Relaxed point defects in Ta3AlC2 (P63/mmc)

Each is one defect in a periodic cell, named by the atoms that it adds and removes. Nearby atoms may have rearranged, and its site needn't be the most stable one. Unless it was free, the lattice is the bulk crystal's, which may come from another functional.

One interstitial P atom (Al18C36PTa54), relaxed in r2SCAN with the lattice free:
109
Lattice="4.6502 8.0543 0 4.6502 -8.0544 0 0 0 -19.2501" pbc="T T T"
Ta 4.655 -2.686 -19.222
Ta 7.748 -2.686 -19.222
Ta 3.104 -0.004 -19.217
Ta 6.201 -0.007 -19.222
Ta 1.551 2.685 -19.217
Ta 4.657 2.685 -19.224
Ta 7.745 2.685 -19.224
Ta 6.201 5.36 -19.224
Ta 4.649 8.05 -19.217
C 4.65 -4.477 -17.915
C 3.101 -1.794 -17.915
C 6.201 -1.793 -17.916
C 1.551 0.892 -17.916
C 4.652 0.892 -17.915
C 7.75 0.892 -17.915
C 3.102 3.578 -17.915
C 6.201 3.577 -17.907
C 4.651 6.26 -17.915
Ta 4.653 -6.268 -16.657
Ta 3.101 -3.583 -16.658
Ta 6.201 -3.582 -16.656
Ta 1.551 -0.896 -16.657
Ta 4.652 -0.898 -16.656
Ta 7.751 -0.898 -16.656
Ta 3.1 1.786 -16.657
Ta 6.201 1.787 -16.658
Ta 4.651 4.472 -16.658
Al 4.653 -2.687 -14.443
Al 0.002 -0.002 -14.443
Al 3.1 -0.002 -14.443
Al 6.201 -0.005 -14.443
Al 1.551 2.681 -14.443
Al 4.658 2.686 -14.443
Al 7.745 2.686 -14.443
Al 3.1 5.368 -14.443
Al 6.201 5.359 -14.443
Ta 4.653 -6.268 -12.228
Ta 3.101 -3.583 -12.227
Ta 6.201 -3.582 -12.229
Ta 1.551 -0.896 -12.228
Ta 4.652 -0.898 -12.229
Ta 7.751 -0.898 -12.229
Ta 3.1 1.786 -12.228
Ta 6.201 1.787 -12.227
Ta 4.651 4.472 -12.227
C 4.65 -4.477 -10.97
C 3.101 -1.794 -10.97
C 6.201 -1.793 -10.969
C 1.551 0.892 -10.969
C 4.652 0.892 -10.97
C 7.75 0.892 -10.97
C 3.102 3.578 -10.97
C 6.201 3.577 -10.978
C 4.651 6.26 -10.97
Ta 4.655 -2.686 -9.663
Ta 7.748 -2.686 -9.663
Ta 3.104 -0.004 -9.668
Ta 6.201 -0.007 -9.663
Ta 1.551 2.685 -9.668
Ta 4.657 2.685 -9.661
Ta 7.745 2.685 -9.661
Ta 6.201 5.36 -9.661
Ta 4.649 8.05 -9.668
C 4.643 -6.263 -8.359
C 3.1 -3.583 -8.357
C 6.201 -3.574 -8.35
C 1.551 -0.907 -8.359
C 4.659 -0.902 -8.35
C 7.744 -0.902 -8.35
C 3.109 1.792 -8.359
C 6.201 1.788 -8.357
C 4.653 4.471 -8.357
Ta 4.636 -4.462 -7.107
Ta 3.107 -1.814 -7.107
Ta 1.551 0.892 -7.128
Ta 4.673 0.898 -7.107
Ta 7.73 0.898 -7.107
Ta 3.117 3.592 -7.107
Ta 6.201 3.577 -7.074
Ta 4.646 6.24 -7.107
Ta 6.201 -1.793 -7.033
Al 3.107 -5.376 -4.817
Al 6.201 -4.88 -4.817
Al 1.551 -2.682 -4.817
Al 4.559 -2.741 -4.817
Al 3.528 -0.249 -4.817
Al 8.875 -0.249 -4.817
Al 6.201 0.104 -4.817
P 1.551 0.892 -4.817
Al 4.646 2.679 -4.817
Al 3.194 5.313 -4.817
Ta 6.201 -1.793 -2.602
Ta 6.201 3.577 -2.561
Ta 4.636 -4.462 -2.528
Ta 3.107 -1.814 -2.528
Ta 1.551 0.892 -2.507
Ta 4.673 0.898 -2.528
Ta 7.73 0.898 -2.528
Ta 3.117 3.592 -2.528
Ta 4.646 6.24 -2.528
C 4.643 -6.263 -1.276
C 3.1 -3.583 -1.278
C 6.201 -3.574 -1.285
C 1.551 -0.907 -1.276
C 4.659 -0.902 -1.285
C 7.744 -0.902 -1.285
C 3.109 1.792 -1.276
C 6.201 1.788 -1.278
C 4.653 4.471 -1.278
